Relaxed structures: Pm-3m TmAu(111) on P-6m2 WC(11-20)

2 cells of TmAu(111) on 3 of WC(11-20), with [10-1] along [1-100]; the film is strained by +1.4% and −1.1% in the plane and +0.1% along its normal. The learned potential PET-MAD placed the film on the substrate, for up to three pairs of terminations. DFT then relaxed up to 6 Å on each side of the interface, with the rest of the substrate held and the rest of the film rigid, and the same atoms of each slab alone.

The interface (12 Au, 24 C, 12 Tm and 24 W atoms), relaxed in r2SCAN+rVV10:
72
Lattice="0 5.0315 0 -8.4986 0 0 0 0 38.4" pbc="T T F"
C -7.081 0.961 7.698
C -4.248 0.961 7.698
C -1.415 0.961 7.698
W -5.666 2.423 7.666
W -2.833 2.423 7.666
W 0 2.423 7.666
W -5.665 0.006 8.963
W -2.832 0.006 8.963
W 0.001 0.006 8.963
C -7.083 3.365 8.994
C -4.25 3.365 8.994
C -1.417 3.365 8.994
C -7.084 0.836 10.464
C -4.251 0.836 10.464
C -1.418 0.836 10.464
W -5.666 2.526 10.464
W -2.833 2.526 10.464
W 0 2.526 10.464
W -8.498 0 11.908
W -5.665 0 11.908
W -2.832 0 11.908
C -7.084 3.351 11.913
C -4.252 3.351 11.913
C -1.419 3.351 11.913
C -7.083 0.837 13.359
C -4.253 0.843 13.354
C -1.416 0.843 13.354
W -5.668 2.513 13.369
W -2.835 2.517 13.364
W 0 2.513 13.368
W -5.67 0.002 14.812
W -2.836 0.012 14.798
W -0.001 0.003 14.807
C -7.082 3.345 14.825
C -4.258 3.357 14.812
C -1.416 3.358 14.809
C -7.084 0.837 16.285
C -1.417 0.844 16.261
C -4.264 0.852 16.264
W -5.664 2.51 16.306
W -2.837 2.533 16.282
W -0.006 2.509 16.296
W -2.848 0.018 17.64
C -7.089 3.468 17.585
C -4.194 3.471 17.618
C -1.457 3.461 17.596
W -0.013 4.946 17.662
W -5.653 4.958 17.671
Tm -7.183 1.901 19.282
Tm -2.679 2.815 19.476
Au -1.309 0.524 20.222
Au -5.435 3.431 20.841
Tm -4.195 0.824 21.392
Tm -8.346 3.648 21.665
Au -6.975 1.068 22.439
Au -2.74 3.506 22.506
Tm -1.343 1.022 23.414
Tm -5.564 3.46 23.632
Au -4.143 0.931 24.414
Au -8.432 3.501 24.587
Tm -7.011 0.979 25.448
Tm -2.761 3.494 25.448
Au -1.321 0.982 26.765
Au -5.57 3.498 26.765
Tm -4.177 0.98 27.555
Tm -8.426 3.495 27.555
Au -7.033 0.978 28.488
Au -2.783 3.494 28.488
Tm -1.355 0.98 29.784
Tm -5.604 3.496 29.784
Au -4.224 0.98 30.403
Au -8.473 3.496 30.403

The strained slab of Pm-3m TmAu(111) alone (12 Au and 12 Tm atoms), relaxed in r2SCAN+rVV10:
24
Lattice="0 5.0315 0 -8.4986 0 0 0 0 25.6" pbc="T T F"
Tm -7.007 1.03 7.55
Tm -2.758 3.545 7.549
Au -1.344 1.03 8.412
Au -5.593 3.545 8.412
Tm -4.174 1.03 9.47
Tm -8.425 3.545 9.47
Au -7.003 1.03 10.434
Au -2.754 3.545 10.435
Tm -1.372 1.029 11.496
Tm -5.621 3.545 11.497
Au -4.237 1.029 12.461
Au -8.486 3.544 12.462
Tm -7.061 1.028 13.427
Tm -2.812 3.544 13.427
Au -1.371 1.032 14.744
Au -5.621 3.548 14.744
Tm -4.228 1.029 15.535
Tm -8.477 3.545 15.535
Au -7.083 1.028 16.468
Au -2.834 3.543 16.468
Tm -1.406 1.03 17.763
Tm -5.655 3.545 17.763
Au -4.275 1.03 18.382
Au -0.025 3.545 18.382

The interface (12 Au, 24 C, 12 Tm and 24 W atoms), relaxed in r2SCAN+rVV10:
72
Lattice="0 5.0315 0 -8.4986 0 0 0 0 38.4" pbc="T T F"
C -7.081 0.961 7.583
C -4.248 0.961 7.583
C -1.415 0.961 7.583
W -5.666 2.423 7.55
W -2.833 2.423 7.55
W 0 2.423 7.55
W -5.665 0.006 8.847
W -2.832 0.006 8.847
W 0.001 0.006 8.847
C -7.083 3.365 8.878
C -4.25 3.365 8.878
C -1.417 3.365 8.878
C -7.084 0.836 10.348
C -4.251 0.836 10.348
C -1.418 0.836 10.348
W -5.666 2.526 10.348
W -2.833 2.526 10.348
W 0 2.526 10.348
W -8.498 0 11.793
W -5.665 0 11.793
W -2.832 0 11.793
C -7.084 3.351 11.797
C -4.252 3.351 11.797
C -1.419 3.351 11.797
C -7.083 0.842 13.237
C -4.246 0.841 13.242
C -1.42 0.838 13.243
W -5.665 2.515 13.249
W -2.833 2.512 13.255
W -0.002 2.512 13.25
W -5.664 0.005 14.68
C -1.42 3.343 14.71
C -7.087 3.35 14.693
C -4.243 3.352 14.701
W -2.834 5.031 14.699
W -0.002 5.029 14.685
C -7.088 0.846 16.131
C -4.243 0.845 16.157
C -1.423 0.842 16.157
W -8.494 2.52 16.173
W -5.667 2.523 16.162
W -2.835 2.507 16.187
C -7.053 3.461 17.471
C -4.278 3.469 17.477
C -1.429 3.46 17.494
W -5.684 5.011 17.519
W -0.019 4.971 17.508
W -2.821 4.978 17.58
Au -2.486 2.384 19.257
Tm -5.501 2.779 19.497
Au -7.113 0.532 19.748
Au -4.215 0.264 20.331
Tm -1.309 4.93 20.384
Au -8.374 2.442 21.457
Tm -2.838 2.377 22.192
Tm -6.67 4.901 22.35
Au -1.274 4.894 23.321
Au -5.48 2.39 23.507
Tm -8.366 2.384 24.312
Tm -4.012 4.906 24.381
Au -2.66 2.392 25.229
Au -6.909 4.907 25.229
Tm -5.495 2.39 26.337
Tm -1.245 4.906 26.337
Au -8.316 2.39 27.538
Au -4.066 4.906 27.538
Tm -2.667 2.389 28.434
Tm -6.916 4.905 28.434
Au -5.508 2.393 29.447
Au -1.259 4.909 29.447
Tm -8.339 2.39 30.485
Tm -4.09 4.906 30.485

The strained slab of Pm-3m TmAu(111) alone (12 Au and 12 Tm atoms), relaxed in r2SCAN+rVV10:
24
Lattice="0 5.0315 0 -8.4986 0 0 0 0 25.6" pbc="T T F"
Au -2.573 2.367 7.519
Au -6.822 4.883 7.519
Tm -5.43 2.367 8.114
Tm -1.18 4.883 8.114
Au -8.255 2.367 9.311
Au -4.006 4.883 9.311
Tm -2.609 2.367 10.234
Tm -6.858 4.883 10.234
Au -5.449 2.367 11.103
Au -1.199 4.883 11.103
Tm -8.298 2.367 12.296
Tm -4.049 4.883 12.296
Au -2.654 2.368 13.136
Au -6.903 4.883 13.136
Tm -5.489 2.366 14.245
Tm -1.239 4.881 14.245
Au -8.31 2.366 15.445
Au -4.06 4.882 15.445
Tm -2.661 2.365 16.342
Tm -6.911 4.881 16.342
Au -5.503 2.369 17.354
Au -1.253 4.885 17.354
Tm -8.333 2.366 18.393
Tm -4.084 4.882 18.393
